Relaxed point defects in Ba3Mo2O9 (R-3c)

Each is one defect in a periodic cell, named by the atoms that it adds and removes. Nearby atoms may have rearranged, and its site needn't be the most stable one. Unless it was free, the lattice is the bulk crystal's, which may come from another functional.

Mo in place of one O atom (Ba12Mo9O35, charge +6), loosely relaxed in r2SCAN:
56
Lattice="-5.0657 -8.774 0 -10.1313 0 0 0 -5.8493 -9.2916" pbc="T T T"
Mo -10.153 -11.701 -9.011
Mo -5.104 -8.766 -8.946
O -5.998 -13.099 -8.279
Ba -13.561 -11.573 -8.212
O -5.907 -10.182 -8.185
O -3.466 -8.772 -8.173
Ba -8.382 -8.724 -8.226
O -5.904 -7.345 -8.18
Ba -3.472 -5.959 -8.17
O -8.54 -5.811 -8.167
O -10.973 -13.052 -8.139
O -8.598 -11.601 -8.07
O -10.948 -7.255 -8.137
O -10.913 -10.405 -7.879
Mo -10.219 -5.725 -7.716
Mo -10.164 -11.604 -6.309
O -1.421 -5.881 -5.998
O -9.409 -4.627 -6.012
Ba -6.729 -11.566 -5.894
O -4.238 -4.311 -5.909
Ba -12.023 -8.79 -5.788
O -9.238 -7.391 -5.765
Ba -6.61 -5.907 -5.823
O -11.788 -11.734 -5.703
O -9.308 -10.253 -5.657
O -4.273 -10.203 -5.718
O -6.705 -8.785 -5.746
O -4.259 -7.378 -5.718
Mo -5.097 -8.791 -4.958
Mo -10.006 -6.042 -5.004
O -11.08 -6.723 -3.579
O -8.869 -5.487 -3.578
O -5.791 -10.1 -3.492
O -13.713 -8.747 -3.484
O -5.862 -7.508 -3.499
Ba -3.588 -5.909 -3.457
O -10.86 -10.256 -3.352
Ba -8.255 -8.965 -3.424
O -5.875 -4.282 -3.388
O -3.386 -2.996 -3.367
Ba -8.35 -2.726 -3.417
Mo -5.014 -2.918 -2.591
Mo -10.068 -5.956 -2.08
Mo -5.054 -8.774 -2.023
Ba -11.869 -8.932 -1.159
O -6.66 -8.788 -1.216
O -4.264 -7.367 -1.23
O -9.271 -7.323 -1.241
O -11.708 -5.737 -1.174
Ba -6.611 -5.746 -1.211
O -9.437 -4.433 -1.184
O -9.318 -1.394 -1.219
O -4.334 -4.205 -1.118
O -6.556 -2.914 -1.119
Ba -1.807 -2.817 -1.071
O -4.313 -1.638 -1.11

Mo in place of one O atom (Ba12Mo9O35, charge +8), loosely relaxed in r2SCAN:
56
Lattice="-5.0657 -8.774 0 -10.1313 0 0 0 -5.8493 -9.2916" pbc="T T T"
Mo -5.079 -8.746 -8.956
Mo -10.308 -11.428 -8.861
O -6.034 -13.081 -8.248
Ba -13.669 -11.555 -8.151
O -5.927 -10.151 -8.202
O -3.462 -8.766 -8.176
Ba -8.294 -8.66 -8.196
O -10.945 -7.277 -8.207
O -5.884 -7.315 -8.197
Ba -3.484 -5.959 -8.18
O -8.524 -5.798 -8.166
O -10.944 -12.869 -8.019
O -8.734 -11.556 -8.013
O -11.049 -10.152 -7.974
Mo -10.229 -5.75 -7.827
Mo -10.087 -11.753 -6.17
O -1.425 -5.921 -6.06
O -9.402 -4.595 -6.014
Ba -6.68 -11.522 -5.882
O -9.246 -7.345 -5.79
Ba -6.616 -5.971 -5.783
O -11.76 -11.743 -5.724
O -9.312 -10.275 -5.725
O -4.252 -10.204 -5.718
Ba -11.996 -8.815 -5.706
O -6.677 -8.771 -5.744
O -4.235 -7.373 -5.706
O -4.152 -4.413 -5.745
Mo -10.039 -5.989 -5.093
Mo -5.061 -8.784 -4.954
O -11.098 -6.674 -3.584
O -8.853 -5.501 -3.578
O -5.788 -10.114 -3.499
Ba -8.232 -9.015 -3.493
O -13.709 -8.75 -3.472
O -5.853 -7.52 -3.483
O -10.871 -10.246 -3.384
Ba -3.612 -5.924 -3.387
O -5.9 -4.281 -3.411
O -3.433 -2.994 -3.39
Ba -8.36 -2.714 -3.42
Mo -5.058 -2.914 -2.598
Mo -9.972 -6.085 -2.201
Mo -5.071 -8.793 -2.018
O -9.269 -7.414 -1.376
Ba -11.891 -8.949 -1.164
O -6.675 -8.788 -1.206
O -4.267 -7.412 -1.183
Ba -6.578 -5.749 -1.201
Ba -1.86 -2.775 -1.165
O -9.348 -1.433 -1.228
O -11.528 -5.867 -1.132
O -9.367 -4.67 -1.124
O -4.327 -4.206 -1.124
O -6.563 -2.909 -1.145
O -4.322 -1.638 -1.122

Mo in place of one O atom (Ba12Mo9O35, charge -2), loosely relaxed in r2SCAN:
56
Lattice="-5.0657 -8.774 0 -10.1313 0 0 0 -5.8493 -9.2916" pbc="T T T"
Mo -5.057 -8.867 -8.91
Ba -3.395 -5.815 -8.629
O -8.585 -11.84 -8.413
O -10.791 -13.1 -8.284
O -3.434 -8.909 -8.179
O -10.983 -7.381 -8.165
O -5.762 -7.369 -8.201
O -10.747 -10.482 -8.082
O -5.987 -10.176 -8.138
Ba -8.519 -8.655 -8.126
O -5.835 -13.167 -8.027
Ba -13.529 -11.977 -7.993
O -8.477 -5.907 -7.949
Mo -10.469 -5.963 -7.091
Mo -9.826 -11.819 -6.812
O -3.639 -4.5 -6.165
O -9.03 -10.33 -5.979
Ba -11.673 -9.069 -5.991
O -11.368 -11.977 -5.89
Ba -6.821 -5.877 -5.912
Ba -6.587 -11.55 -5.773
O -6.486 -8.597 -5.751
O -9.465 -7.161 -5.755
O -4.038 -10.2 -5.677
Mo -2.388 -5.956 -5.655
O -9.325 -4.496 -5.677
O -3.871 -7.334 -5.607
Mo -4.875 -8.74 -4.909
Mo -10.068 -5.647 -4.324
O -11.517 -6.844 -4.125
Ba -8.34 -8.714 -3.716
O -5.81 -10.002 -3.557
O -8.383 -5.936 -3.611
O -10.905 -10.146 -3.427
O -5.674 -7.416 -3.436
O -10.783 -4.287 -3.375
Ba -8.434 -2.835 -3.401
O -13.683 -8.82 -3.323
O -5.911 -4.217 -3.294
O -3.46 -2.922 -3.339
Ba -3.563 -5.796 -2.962
Mo -5.087 -2.775 -2.602
Mo -5.11 -8.766 -2.004
O -6.82 -8.741 -1.392
O -9.621 -7.241 -1.42
O -9.447 -1.464 -1.247
O -4.317 -7.441 -1.074
Ba -6.806 -5.773 -1.144
O -9.366 -4.449 -1.089
O -4.435 -4.219 -1.078
Ba -1.709 -2.916 -1.114
O -6.585 -2.821 -1.123
O -4.298 -1.684 -1.141
O -11.93 -5.72 -0.983
Ba -11.963 -8.861 -0.935
Mo -10.215 -5.879 -0.386

Mo in place of one O atom (Ba12Mo9O35, charge -4), loosely relaxed in r2SCAN:
56
Lattice="-5.0657 -8.774 0 -10.1313 0 0 0 -5.8493 -9.2916" pbc="T T T"
Mo -5.06 -8.86 -8.965
Ba -3.4 -5.842 -8.61
O -5.807 -7.375 -8.27
O -5.91 -13.183 -8.174
O -10.729 -13.058 -8.191
O -8.587 -11.676 -8.223
O -5.924 -10.194 -8.156
O -3.427 -8.808 -8.241
O -10.926 -7.37 -8.198
O -10.83 -10.453 -8.054
Ba -8.515 -8.604 -8.09
Ba -13.513 -11.952 -7.997
O -8.479 -5.871 -8.003
Mo -10.442 -5.882 -7.162
Mo -9.916 -11.736 -6.699
O -3.82 -4.363 -5.971
O -11.557 -11.913 -5.868
O -9.177 -10.251 -5.866
Ba -11.693 -8.967 -5.869
O -6.507 -8.563 -5.766
O -9.424 -7.165 -5.812
Ba -6.926 -5.847 -5.825
Mo -2.476 -5.842 -5.811
O -9.429 -4.529 -5.819
Ba -6.643 -11.493 -5.734
O -4.089 -10.192 -5.74
O -3.831 -7.315 -5.639
Mo -4.873 -8.722 -4.925
Mo -10.434 -5.826 -4.458
O -5.772 -10.018 -3.586
Ba -8.437 -8.526 -3.625
O -8.481 -5.828 -3.633
O -10.996 -10.29 -3.458
O -10.957 -7.307 -3.456
Ba -8.519 -3.099 -3.546
O -13.655 -8.781 -3.384
O -5.677 -7.419 -3.43
O -10.924 -4.339 -3.426
O -3.433 -2.902 -3.374
O -5.814 -4.333 -3.344
Ba -3.404 -5.867 -3.017
Mo -5.064 -2.848 -2.648
Mo -5.073 -8.798 -2.036
O -6.769 -8.83 -1.379
O -9.364 -1.489 -1.312
O -9.319 -7.169 -1.197
Ba -6.815 -5.79 -1.206
O -6.549 -2.925 -1.16
Ba -1.681 -2.929 -1.162
O -4.332 -1.641 -1.204
Ba -11.867 -8.838 -1.124
O -4.262 -7.467 -1.122
O -4.339 -4.225 -1.118
O -11.848 -5.815 -0.959
O -9.358 -4.388 -1.028
Mo -10.151 -5.835 -0.294

Mo in place of one O atom (Ba12Mo9O35, charge +3, atomic moments summing to 0.8 μB), loosely relaxed in r2SCAN:
56
Lattice="-5.0657 -8.774 0 -10.1313 0 0 0 -5.8493 -9.2916" pbc="T T T"
Mo -10.054 -11.655 -9.253
Mo -5.11 -8.721 -8.94
O -8.508 -11.683 -8.294
Ba -13.504 -11.599 -8.262
O -6.016 -13.076 -8.221
O -5.905 -10.152 -8.2
O -3.477 -8.766 -8.161
Ba -8.456 -8.694 -8.167
O -5.911 -7.318 -8.161
Ba -3.425 -5.879 -8.151
O -8.507 -5.787 -8.136
O -10.926 -12.916 -8.025
O -10.898 -10.397 -8.029
O -10.942 -7.223 -7.91
Mo -10.161 -5.65 -7.524
Mo -10.268 -11.698 -6.473
Ba -6.763 -11.637 -5.959
O -9.455 -4.524 -6.007
O -9.319 -10.314 -5.926
O -4.272 -4.322 -5.915
Ba -11.955 -8.782 -5.772
Ba -6.689 -5.904 -5.754
O -1.57 -5.716 -5.816
O -11.817 -11.687 -5.68
O -4.247 -10.202 -5.704
O -6.692 -8.838 -5.747
O -4.281 -7.393 -5.702
O -9.076 -7.451 -5.53
Mo -10.051 -6.091 -4.985
Mo -5.099 -8.816 -4.947
O -11.037 -7.158 -3.598
O -8.726 -5.379 -3.623
O -5.794 -10.097 -3.47
O -13.732 -8.748 -3.453
O -5.88 -7.508 -3.492
Ba -3.443 -5.943 -3.488
Ba -8.324 -8.999 -3.425
O -5.843 -4.346 -3.398
O -3.363 -3.016 -3.358
Ba -8.374 -2.722 -3.384
O -10.844 -10.323 -3.348
Mo -4.998 -2.991 -2.592
Mo -10.046 -5.907 -2.333
Mo -5.081 -8.744 -2
Ba -11.843 -8.854 -1.172
O -6.702 -8.764 -1.221
O -9.529 -7.39 -1.195
O -4.282 -7.328 -1.239
Ba -6.64 -5.761 -1.184
O -11.701 -5.71 -1.222
O -9.483 -4.312 -1.196
O -9.347 -1.352 -1.186
O -4.339 -4.226 -1.123
O -6.552 -2.913 -1.128
O -4.304 -1.669 -1.096
Ba -1.757 -2.825 -1.001

Mo in place of one O atom (Ba12Mo9O35, charge +1, atomic moments summing to 0.9 μB), loosely relaxed in r2SCAN:
56
Lattice="-5.0657 -8.774 0 -10.1313 0 0 0 -5.8493 -9.2916" pbc="T T T"
Mo -5.102 -8.74 -8.945
Ba -8.483 -8.848 -8.278
O -8.422 -5.874 -8.295
Ba -13.502 -11.591 -8.159
O -5.939 -10.158 -8.195
O -3.476 -8.769 -8.175
O -5.89 -7.338 -8.173
O -11.009 -13.035 -8.147
Ba -3.399 -5.799 -8.123
O -5.894 -13.219 -8.048
O -8.71 -11.65 -8.04
O -10.967 -10.389 -8.015
O -11.023 -7.196 -7.977
Mo -9.971 -5.83 -7.487
Mo -10.198 -11.606 -6.541
O -9.371 -7.056 -5.963
O -9.418 -4.527 -5.98
Ba -6.785 -11.524 -5.91
O -4.409 -4.324 -5.918
O -11.84 -11.657 -5.826
O -9.36 -10.249 -5.758
Ba -6.79 -5.848 -5.768
O -4.285 -10.167 -5.731
Ba -11.842 -8.769 -5.695
O -6.684 -8.726 -5.719
O -4.207 -7.358 -5.711
O -1.892 -5.413 -5.404
Mo -5.056 -8.74 -4.952
Mo -10.397 -5.764 -4.789
O -8.396 -5.973 -3.578
O -5.788 -10.09 -3.49
O -13.675 -8.808 -3.486
Ba -8.352 -8.794 -3.473
O -5.772 -7.518 -3.475
O -10.782 -7.357 -3.531
Ba -8.426 -2.888 -3.517
O -10.92 -10.33 -3.383
Ba -3.529 -5.891 -3.351
O -5.869 -4.343 -3.358
O -3.409 -2.976 -3.347
Mo -5.042 -2.943 -2.595
Mo -9.952 -5.853 -2.486
Mo -5.041 -8.835 -2.018
O -11.714 -5.553 -1.277
O -9.258 -4.47 -1.254
Ba -11.752 -8.846 -1.214
O -6.649 -8.821 -1.233
O -4.238 -7.426 -1.232
O -9.308 -1.466 -1.236
O -9.183 -7.274 -1.107
Ba -6.713 -5.849 -1.144
O -4.355 -4.224 -1.107
O -6.556 -2.888 -1.128
Ba -1.775 -2.87 -1.066
O -4.315 -1.652 -1.12
Mo -10.231 -5.92 -0.055

Mo in place of one O atom (Ba12Mo9O35, charge +5, atomic moments summing to 0.9 μB), loosely relaxed in r2SCAN:
56
Lattice="-5.0657 -8.774 0 -10.1313 0 0 0 -5.8493 -9.2916" pbc="T T T"
Mo -10.212 -11.623 -9.065
Mo -5.103 -8.771 -8.926
O -10.885 -13.122 -8.314
O -5.996 -13.094 -8.307
Ba -13.549 -11.614 -8.227
O -5.917 -10.186 -8.169
O -3.464 -8.775 -8.163
Ba -8.407 -8.704 -8.194
O -5.904 -7.354 -8.159
Ba -3.45 -5.923 -8.181
O -10.922 -7.265 -8.098
O -8.538 -5.844 -8.107
O -10.932 -10.343 -7.972
O -8.685 -11.614 -7.904
Mo -10.238 -5.698 -7.63
Mo -10.041 -11.637 -6.339
O -1.39 -5.915 -6.029
O -9.444 -4.678 -6.03
O -11.747 -11.739 -5.897
Ba -6.641 -11.624 -5.882
Ba -6.681 -5.864 -5.875
Ba -11.991 -8.763 -5.833
O -6.697 -8.814 -5.753
O -4.247 -4.364 -5.805
O -4.259 -10.168 -5.729
O -4.289 -7.353 -5.735
O -9.303 -10.273 -5.593
O -9.161 -7.486 -5.561
Mo -5.099 -8.762 -4.958
Mo -9.989 -6.135 -4.885
O -11.328 -6.709 -3.602
O -8.891 -5.2 -3.591
O -5.779 -10.114 -3.496
O -13.73 -8.715 -3.492
O -5.886 -7.513 -3.495
Ba -8.31 -2.65 -3.486
Ba -8.228 -9.017 -3.412
Ba -3.655 -5.875 -3.444
O -5.921 -4.242 -3.368
O -10.854 -10.228 -3.326
O -3.407 -3.01 -3.319
Mo -5.037 -2.902 -2.558
Mo -10.053 -6.03 -2.309
Mo -5.051 -8.781 -2.022
O -9.282 -7.325 -1.374
O -6.656 -8.8 -1.217
O -4.253 -7.382 -1.227
Ba -6.671 -5.739 -1.192
O -11.645 -5.639 -1.22
O -9.313 -1.413 -1.24
Ba -11.878 -8.894 -1.136
O -9.305 -4.622 -1.101
O -4.365 -4.217 -1.091
O -6.559 -2.882 -1.096
Ba -1.776 -2.826 -1.062
O -4.298 -1.641 -1.079

Mo in place of one O atom (Ba12Mo9O35, charge +7, atomic moments summing to 0.9 μB), loosely relaxed in r2SCAN:
56
Lattice="-5.0657 -8.774 0 -10.1313 0 0 0 -5.8493 -9.2916" pbc="T T T"
Mo -5.089 -8.748 -8.957
Mo -10.277 -11.369 -8.917
O -6.022 -13.074 -8.258
Ba -13.627 -11.562 -8.181
O -5.931 -10.154 -8.203
O -11.073 -10.035 -8.154
O -3.476 -8.749 -8.172
Ba -8.314 -8.646 -8.197
O -5.898 -7.311 -8.205
O -10.953 -7.221 -8.175
Ba -3.488 -5.945 -8.184
O -8.538 -5.776 -8.148
O -10.889 -12.828 -7.991
O -8.747 -11.538 -7.921
Mo -10.23 -5.711 -7.729
Mo -10.063 -11.812 -6.216
O -1.437 -5.897 -6.002
O -9.426 -4.611 -5.982
Ba -6.67 -11.521 -5.882
O -11.75 -11.749 -5.778
Ba -11.96 -8.845 -5.755
O -9.25 -7.361 -5.764
Ba -6.635 -5.974 -5.784
O -9.347 -10.303 -5.737
O -4.24 -10.207 -5.739
O -6.658 -8.773 -5.747
O -4.225 -7.369 -5.73
O -4.149 -4.454 -5.692
Mo -5.03 -8.78 -4.966
Mo -10.046 -6.024 -5.009
O -11.095 -6.749 -3.565
O -8.912 -5.46 -3.557
O -5.783 -10.119 -3.508
Ba -8.238 -9.024 -3.528
O -13.709 -8.755 -3.499
O -5.848 -7.518 -3.497
O -10.877 -10.249 -3.385
Ba -3.583 -5.928 -3.387
O -5.9 -4.283 -3.408
O -3.431 -2.995 -3.382
Ba -8.359 -2.734 -3.443
Mo -5.06 -2.912 -2.599
Mo -9.993 -6.133 -2.102
Mo -5.087 -8.795 -2.027
O -9.237 -7.5 -1.404
Ba -11.906 -8.944 -1.171
O -6.689 -8.788 -1.228
O -4.269 -7.414 -1.213
Ba -6.588 -5.746 -1.218
Ba -1.863 -2.762 -1.163
O -9.351 -1.432 -1.243
O -11.611 -5.878 -1.103
O -9.27 -4.65 -1.079
O -4.332 -4.207 -1.117
O -6.562 -2.908 -1.148
O -4.326 -1.642 -1.125

Mo in place of one O atom (Ba12Mo9O35, charge -1, atomic moments summing to 0.9 μB), loosely relaxed in r2SCAN:
56
Lattice="-5.0657 -8.774 0 -10.1313 0 0 0 -5.8493 -9.2916" pbc="T T T"
Mo -5.049 -8.86 -8.912
Ba -3.402 -5.816 -8.625
O -8.601 -11.826 -8.425
O -10.787 -13.082 -8.267
O -3.427 -8.89 -8.181
Ba -8.505 -8.666 -8.156
O -10.999 -7.369 -8.165
O -5.761 -7.365 -8.205
O -10.743 -10.484 -8.078
O -5.971 -10.171 -8.136
O -5.836 -13.166 -7.998
Ba -13.508 -11.943 -7.988
O -8.49 -5.903 -7.939
Mo -10.42 -5.974 -7.135
Mo -9.859 -11.798 -6.801
O -3.651 -4.48 -6.152
O -9.019 -10.357 -5.983
Ba -11.686 -9.067 -5.96
O -11.4 -11.953 -5.881
Ba -6.802 -5.871 -5.907
Ba -6.537 -11.518 -5.792
O -9.465 -7.16 -5.765
O -4.02 -10.203 -5.66
O -6.475 -8.578 -5.744
O -9.306 -4.491 -5.667
O -3.864 -7.336 -5.625
Mo -2.425 -5.943 -5.644
Mo -4.906 -8.753 -4.888
Mo -10.036 -5.643 -4.344
O -11.511 -6.844 -4.151
Ba -8.343 -8.733 -3.689
O -8.403 -5.972 -3.592
O -5.818 -10.022 -3.548
O -10.908 -10.152 -3.431
O -5.693 -7.42 -3.41
O -10.837 -4.309 -3.439
O -3.468 -2.937 -3.351
Ba -8.43 -2.829 -3.4
O -13.693 -8.803 -3.32
O -5.912 -4.226 -3.302
Ba -3.57 -5.816 -2.933
Mo -5.09 -2.782 -2.61
Mo -5.119 -8.765 -1.986
O -6.82 -8.753 -1.371
O -9.601 -7.254 -1.417
O -9.451 -1.466 -1.251
O -4.303 -1.677 -1.158
O -4.333 -7.446 -1.055
Ba -6.786 -5.766 -1.137
O -9.376 -4.453 -1.122
O -4.422 -4.215 -1.071
Ba -1.722 -2.918 -1.138
O -6.584 -2.832 -1.128
Ba -11.959 -8.867 -0.953
O -11.909 -5.737 -0.968
Mo -10.194 -5.887 -0.408

Mo in place of one O atom (Ba12Mo9O35, charge -3, atomic moments summing to 0.9 μB), loosely relaxed in r2SCAN:
56
Lattice="-5.0657 -8.774 0 -10.1313 0 0 0 -5.8493 -9.2916" pbc="T T T"
Mo -5.073 -8.858 -8.962
Ba -3.441 -5.833 -8.594
O -8.582 -11.721 -8.318
O -5.84 -7.384 -8.268
O -10.743 -13.094 -8.197
O -5.922 -10.202 -8.163
O -3.445 -8.807 -8.242
O -10.952 -7.333 -8.198
O -5.904 -13.177 -8.14
Ba -8.527 -8.634 -8.116
Ba -13.478 -11.923 -7.964
O -10.825 -10.449 -8.024
O -8.519 -5.886 -7.974
Mo -10.412 -5.865 -7.2
Mo -9.913 -11.769 -6.726
O -9.041 -10.296 -5.953
O -3.593 -4.343 -5.979
O -11.482 -12.018 -5.859
Ba -11.656 -9.044 -5.899
Ba -6.575 -11.467 -5.773
O -9.464 -7.179 -5.812
Ba -6.959 -5.884 -5.806
O -9.399 -4.523 -5.811
O -4.001 -10.217 -5.696
O -6.458 -8.595 -5.743
O -3.78 -7.365 -5.697
Mo -2.462 -5.921 -5.736
Mo -4.878 -8.744 -4.886
Mo -10.394 -5.767 -4.449
Ba -8.456 -8.559 -3.641
O -11.077 -7.27 -3.57
O -8.503 -5.829 -3.612
O -10.991 -10.266 -3.485
O -5.787 -10.022 -3.542
Ba -8.511 -3.064 -3.513
O -13.673 -8.757 -3.361
O -5.699 -7.396 -3.424
O -10.917 -4.318 -3.422
O -3.442 -2.861 -3.363
O -5.806 -4.319 -3.336
Ba -3.426 -5.842 -2.942
Mo -5.074 -2.824 -2.656
Mo -5.113 -8.778 -2.016
O -6.8 -8.782 -1.354
O -9.414 -7.179 -1.267
O -9.389 -1.455 -1.295
Ba -6.83 -5.779 -1.232
O -6.563 -2.913 -1.171
Ba -1.702 -2.915 -1.162
O -4.358 -1.621 -1.204
Ba -11.888 -8.832 -1.129
O -4.321 -7.452 -1.089
O -4.344 -4.194 -1.117
O -9.399 -4.377 -1.045
O -11.859 -5.803 -0.924
Mo -10.144 -5.844 -0.306

Mo in place of one Ba atom (Ba11Mo9O36, charge +4), loosely relaxed in r2SCAN:
56
Lattice="-5.0657 -8.774 0 -10.1313 0 0 0 -5.8493 -9.2916" pbc="T T T"
Mo -5.09 -8.877 -8.965
Ba -8.44 -8.788 -8.254
O -5.855 -7.415 -8.296
O -10.735 -12.988 -8.219
Ba -13.475 -11.718 -8.235
O -10.909 -10.557 -8.192
O -3.441 -8.819 -8.212
Ba -3.501 -6.006 -8.224
O -5.817 -13.208 -8.087
O -8.455 -11.668 -8.062
O -5.951 -10.206 -8.129
O -10.892 -7.247 -8.099
O -8.339 -5.904 -7.695
Mo -10.227 -5.836 -7.295
Mo -9.777 -11.96 -6.879
O -9.597 -10.484 -5.895
Ba -11.72 -8.849 -5.93
O -6.646 -4.52 -5.879
O -3.913 -4.391 -5.908
O -9.391 -7.158 -5.803
Mo -7.638 -5.932 -5.805
O -1.386 -5.837 -5.814
O -9.339 -4.59 -5.818
Ba -6.622 -11.597 -5.689
O -4.495 -9.974 -5.738
O -6.711 -7.424 -5.687
O -3.97 -7.268 -5.729
Mo -4.763 -8.494 -4.773
Mo -10.233 -5.867 -4.327
O -8.349 -5.875 -3.92
O -13.562 -8.765 -3.576
O -11.024 -10.258 -3.483
O -5.889 -9.866 -3.486
O -10.918 -7.249 -3.527
O -10.874 -4.435 -3.539
Ba -8.421 -8.756 -3.398
O -5.652 -7.434 -3.362
Ba -3.506 -5.686 -3.41
Ba -8.424 -2.909 -3.406
O -3.45 -2.878 -3.418
O -5.875 -4.266 -3.311
Mo -5.088 -2.813 -2.65
Mo -5.192 -8.801 -1.913
O -9.35 -1.445 -1.291
Ba -11.818 -8.86 -1.154
O -4.237 -7.463 -1.186
O -11.818 -5.84 -1.248
Ba -6.748 -5.761 -1.185
O -6.57 -2.915 -1.156
Ba -1.838 -2.908 -1.173
O -4.333 -1.624 -1.222
O -6.747 -8.763 -1.095
O -9.333 -7.178 -1.1
O -9.32 -4.423 -1.112
O -4.339 -4.219 -1.109
Mo -10.262 -5.787 -0.438

Mo in place of one Ba atom (Ba11Mo9O36, charge +3, atomic moments summing to 0.9 μB), loosely relaxed in r2SCAN:
56
Lattice="-5.0657 -8.774 0 -10.1313 0 0 0 -5.8493 -9.2916" pbc="T T T"
Mo -5.077 -8.86 -8.981
Ba -13.48 -11.716 -8.257
O -5.821 -7.392 -8.303
Ba -3.45 -5.994 -8.259
O -10.735 -12.977 -8.217
O -10.918 -10.551 -8.209
Ba -8.423 -8.77 -8.223
O -3.424 -8.805 -8.236
O -8.458 -11.621 -8.053
O -5.928 -10.196 -8.142
O -10.905 -7.267 -8.091
O -5.776 -13.212 -8.038
O -8.344 -5.978 -7.728
Mo -10.18 -5.875 -7.296
Mo -9.777 -11.973 -6.882
O -9.713 -10.514 -5.874
O -6.499 -4.695 -5.875
O -3.849 -4.381 -5.932
Ba -11.825 -8.801 -5.839
O -9.397 -7.187 -5.784
Mo -7.611 -5.982 -5.754
O -1.334 -5.81 -5.798
O -9.21 -4.642 -5.787
Ba -6.602 -11.609 -5.686
O -4.497 -9.94 -5.743
O -4.014 -7.247 -5.711
O -6.737 -7.794 -5.645
Mo -5.032 -8.434 -4.912
Mo -10.199 -5.886 -4.295
O -8.361 -5.969 -3.829
O -11.048 -10.247 -3.464
O -5.934 -9.869 -3.528
O -13.745 -8.692 -3.546
O -10.94 -7.253 -3.504
O -10.841 -4.425 -3.548
Ba -8.396 -8.755 -3.384
Ba -3.512 -5.745 -3.431
O -3.464 -2.885 -3.441
Ba -8.468 -2.815 -3.416
O -5.707 -7.353 -3.328
O -5.895 -4.251 -3.317
Mo -5.091 -2.812 -2.659
Mo -5.106 -8.733 -1.975
O -11.814 -5.814 -1.258
O -9.331 -1.412 -1.308
Ba -11.811 -8.84 -1.165
O -6.694 -8.737 -1.157
Ba -6.757 -5.763 -1.205
Ba -1.808 -2.847 -1.217
O -4.321 -1.612 -1.236
O -4.203 -7.425 -1.132
O -9.33 -7.152 -1.068
O -9.316 -4.392 -1.119
O -4.334 -4.204 -1.131
O -6.562 -2.901 -1.15
Mo -10.265 -5.744 -0.437
